Relaxed structures: PbO2

In PbO2, one Pb atom in 8 was replaced by Se or Hf. All runs used one cell of 24 atoms, in which the atoms and the lattice relaxed.

PbO2 (Pa-3), relaxed in SG4 (VASP):
{"group": "Pa-3", "cell": {"a": 5.377}, "sites": [["O", "8c", 0.1649, 0.6649, 0.8351], ["Pb", "4a", 0, 0, 0]]}

PbO2 (Pa-3), relaxed in SCAN (VASP):
{"group": "Pa-3", "cell": {"a": 5.383}, "sites": [["O", "8c", 0.1642, 0.6642, 0.8358], ["Pb", "4a", 0, 0, 0]]}

PbO2 (Pa-3), relaxed in r2SCAN0+SOC (our DFT code):
{"group": "Pa-3", "cell": {"a": 5.278}, "sites": [["O", "8c", 0.1615, 0.6614, 0.8386], ["Pb", "4a", 0, 0, 0]]}

Se substituting for Pb in PbO2 (Pa-3), 1 in 8, relaxed in r2SCAN (our DFT code):
{"group": "R-3", "cell": {"a": 7.439, "c": 19.146}, "sites": [["O", "6c", 0, 0, 0.1758], ["O", "6c", 0, 0, 0.3259], ["O", "18f", 0.0338, 0.2272, 0.9483], ["O", "18f", 0.0469, 0.4684, 0.1099], ["Pb", "3b", 0, 0, 0.5], ["Pb", "9d", 0, 0.5, 0.5], ["Pb", "9e", 0, 0.5, 0], ["Se", "3a", 0, 0, 0]]}

Se substituting for Pb in PbO2 (Pa-3), 1 in 8, relaxed in PBEsol (our DFT code):
{"group": "R-3", "cell": {"a": 7.448, "c": 19.131}, "sites": [["O", "6c", 0, 0, 0.1763], ["O", "6c", 0, 0, 0.3274], ["O", "18f", 0.0343, 0.2285, 0.9481], ["O", "18f", 0.0441, 0.4698, 0.1108], ["Pb", "3b", 0, 0, 0.5], ["Pb", "9d", 0, 0.5, 0.5], ["Pb", "9e", 0, 0.5, 0], ["Se", "3a", 0, 0, 0]]}

Se substituting for Pb in PbO2 (Pa-3), 1 in 8, relaxed in SG4 (VASP):
{"group": "R-3", "cell": {"a": 7.449, "c": 19.136}, "sites": [["O", "6c", 0, 0, 0.1762], ["O", "6c", 0, 0, 0.3275], ["O", "18f", 0.0342, 0.2287, 0.948], ["O", "18f", 0.044, 0.4697, 0.1108], ["Pb", "3b", 0, 0, 0.5], ["Pb", "9d", 0, 0.5, 0.5], ["Pb", "9e", 0, 0.5, 0], ["Se", "3a", 0, 0, 0]]}

Se substituting for Pb in PbO2 (Pa-3), 1 in 8, relaxed in SCAN (VASP):
{"group": "R-3", "cell": {"a": 7.464, "c": 19.083}, "sites": [["O", "6c", 0, 0, 0.1766], ["O", "6c", 0, 0, 0.3277], ["O", "18f", 0.035, 0.2296, 0.948], ["O", "18f", 0.0444, 0.4674, 0.1109], ["Pb", "3b", 0, 0, 0.5], ["Pb", "9d", 0, 0.5, 0.5], ["Pb", "9e", 0, 0.5, 0], ["Se", "3a", 0, 0, 0]]}

Se substituting for Pb in PbO2 (Pa-3), 1 in 8, relaxed in r2SCAN0+SOC (our DFT code):
{"group": "R-3", "cell": {"a": 7.337, "c": 18.917}, "sites": [["O", "6c", 0, 0, 0.1752], ["O", "6c", 0, 0, 0.3243], ["O", "18f", 0.0338, 0.2263, 0.9488], ["O", "18f", 0.05, 0.4689, 0.1085], ["Pb", "3b", 0, 0, 0.5], ["Pb", "9d", 0, 0.5, 0.5], ["Pb", "9e", 0, 0.5, 0], ["Se", "3a", 0, 0, 0]]}

Se substituting for Pb in PbO2 (Pa-3), 1 in 8, relaxed in HSE06 (VASP):
{"group": "R-3", "cell": {"a": 7.397, "c": 19.075}, "sites": [["O", "6c", 0, 0, 0.1755], ["O", "6c", 0, 0, 0.3256], ["O", "18f", 0.0356, 0.2275, 0.9486], ["O", "18f", 0.0484, 0.4672, 0.1096], ["Pb", "3b", 0, 0, 0.5], ["Pb", "9d", 0, 0.5, 0.5], ["Pb", "9e", 0, 0.5, 0], ["Se", "3a", 0, 0, 0]]}

Hf substituting for Pb in PbO2 (Pa-3), 1 in 8, relaxed in r2SCAN (our DFT code) (doubtful):
{"group": "R-3", "cell": {"a": 7.553, "c": 18.475}, "sites": [["Hf", "3a", 0, 0, 0], ["O", "6c", 0, 0, 0.1677], ["O", "6c", 0, 0, 0.3304], ["O", "18f", 0.0479, 0.2659, 0.9448], ["O", "18f", 0.0552, 0.2771, 0.444], ["Pb", "3b", 0, 0, 0.5], ["Pb", "9d", 0, 0.5, 0.5], ["Pb", "9e", 0, 0.5, 0]]}

Hf substituting for Pb in PbO2 (Pa-3), 1 in 8, relaxed in PBEsol (our DFT code):
{"group": "R-3", "cell": {"a": 7.566, "c": 18.486}, "sites": [["Hf", "3a", 0, 0, 0], ["O", "6c", 0, 0, 0.1659], ["O", "6c", 0, 0, 0.3306], ["O", "18f", 0.0486, 0.2657, 0.9452], ["O", "18f", 0.0548, 0.446, 0.111], ["Pb", "3b", 0, 0, 0.5], ["Pb", "9d", 0, 0.5, 0.5], ["Pb", "9e", 0, 0.5, 0]]}

Hf substituting for Pb in PbO2 (Pa-3), 1 in 8, relaxed in SG4 (VASP):
{"group": "R-3", "cell": {"a": 7.561, "c": 18.491}, "sites": [["Hf", "3a", 0, 0, 0], ["O", "6c", 0, 0, 0.1666], ["O", "6c", 0, 0, 0.3307], ["O", "18f", 0.0483, 0.2647, 0.9452], ["O", "18f", 0.0545, 0.4465, 0.1111], ["Pb", "3b", 0, 0, 0.5], ["Pb", "9d", 0, 0.5, 0.5], ["Pb", "9e", 0, 0.5, 0]]}

Hf substituting for Pb in PbO2 (Pa-3), 1 in 8, relaxed in SCAN (VASP):
{"group": "R-3", "cell": {"a": 7.563, "c": 18.536}, "sites": [["Hf", "3a", 0, 0, 0], ["O", "6c", 0, 0, 0.169], ["O", "6c", 0, 0, 0.331], ["O", "18f", 0.0474, 0.2634, 0.9452], ["O", "18f", 0.0549, 0.4462, 0.111], ["Pb", "3b", 0, 0, 0.5], ["Pb", "9d", 0, 0.5, 0.5], ["Pb", "9e", 0, 0.5, 0]]}

Hf substituting for Pb in PbO2 (Pa-3), 1 in 8, relaxed in r2SCAN0+SOC (our DFT code):
{"group": "R-3", "cell": {"a": 7.452, "c": 18.193}, "sites": [["Hf", "3a", 0, 0, 0], ["O", "6c", 0, 0, 0.1676], ["O", "6c", 0, 0, 0.3303], ["O", "18f", 0.0485, 0.2689, 0.9445], ["O", "18f", 0.0522, 0.2757, 0.4438], ["Pb", "3b", 0, 0, 0.5], ["Pb", "9d", 0, 0.5, 0.5], ["Pb", "9e", 0, 0.5, 0]]}

Hf substituting for Pb in PbO2 (Pa-3), 1 in 8, relaxed in HSE06 (VASP):
{"group": "R-3", "cell": {"a": 7.502, "c": 18.357}, "sites": [["Hf", "3a", 0, 0, 0], ["O", "6c", 0, 0, 0.1686], ["O", "6c", 0, 0, 0.3306], ["O", "18f", 0.0481, 0.2665, 0.9447], ["O", "18f", 0.0538, 0.2763, 0.4439], ["Pb", "3b", 0, 0, 0.5], ["Pb", "9d", 0, 0.5, 0.5], ["Pb", "9e", 0, 0.5, 0]]}
